Relaxed surfaces of Mn4N3 (P4/mmm)

Miller indices refer to the conventional cell with roughly a = 3.0 Å, c = 8.1 Å. A slab's termination, or an adsorbate's site, needn't be the most stable one. Unless it was free, the lattice is the bulk crystal's, which may come from another functional.

A (111) slab (48 Mn and 36 N atoms, net moment 3.8 μB), relaxed in r2SCAN:
84
Lattice="4.1865 0 0 0 16.7178 0 0 0 26.4394" pbc="T T F"
N 2.093 3.938 7.23
Mn 0 4.051 7.166
Mn 2.093 5.872 7.655
N 0 6.01 7.74
Mn 0 14.448 7.653
N 2.093 14.396 7.714
Mn 0 7.867 8.16
Mn 2.093 16.219 8.205
Mn 2.093 9.801 8.648
Mn 0 1.399 8.69
N 0 9.717 8.664
N 2.093 1.332 8.761
Mn 2.093 3.333 9.042
N 0 3.35 9.158
Mn 0 11.693 9.16
N 2.093 11.693 9.261
Mn 2.093 13.692 9.548
Mn 0 5.373 9.683
N 0 13.73 9.657
N 2.093 5.376 9.76
Mn 2.093 7.272 10.224
Mn 0 15.613 10.264
Mn 2.093 0.856 10.713
N 2.093 9.145 10.729
Mn 0 9.223 10.673
N 0 0.764 10.76
N 2.093 2.844 11.206
Mn 0 2.853 11.19
Mn 2.093 11.209 11.194
N 0 11.19 11.258
Mn 2.093 4.844 11.706
N 0 4.901 11.721
Mn 0 13.194 11.662
N 2.093 13.25 11.692
Mn 0 6.77 12.236
Mn 2.093 15.118 12.231
Mn 0 0.339 12.739
N 2.093 0.28 12.721
N 0 8.649 12.705
Mn 2.093 8.701 12.711
N 0 2.338 13.237
Mn 2.093 2.346 13.208
Mn 0 10.703 13.232
N 2.093 10.71 13.202
Mn 0 4.348 13.728
N 2.093 4.4 13.734
Mn 2.093 12.71 13.701
N 0 12.768 13.718
Mn 2.093 6.279 14.203
Mn 0 14.648 14.208
N 2.093 8.148 14.718
Mn 0 8.205 14.734
N 0 16.516 14.747
Mn 2.093 16.572 14.777
Mn 0 1.839 15.246
N 2.093 1.859 15.181
N 0 10.204 15.234
Mn 2.093 10.196 15.25
N 0 3.903 15.71
Mn 0 12.193 15.727
N 2.093 12.285 15.679
Mn 2.093 3.825 15.766
Mn 0 5.777 16.215
Mn 2.093 14.153 16.176
N 0 7.673 16.679
Mn 2.093 7.675 16.756
N 2.093 16.037 16.782
Mn 0 16.075 16.891
N 0 1.355 17.178
Mn 2.093 1.355 17.279
N 2.093 9.698 17.281
Mn 0 9.715 17.397
Mn 2.093 11.65 17.749
N 0 11.717 17.679
Mn 0 3.247 17.791
N 2.093 3.332 17.775
Mn 0 13.547 18.234
Mn 2.093 5.181 18.28
N 2.093 7.038 18.699
N 0 15.37 18.726
Mn 0 7.177 18.785
Mn 2.093 15.318 18.786
N 0 9.11 19.209
Mn 2.093 8.998 19.274
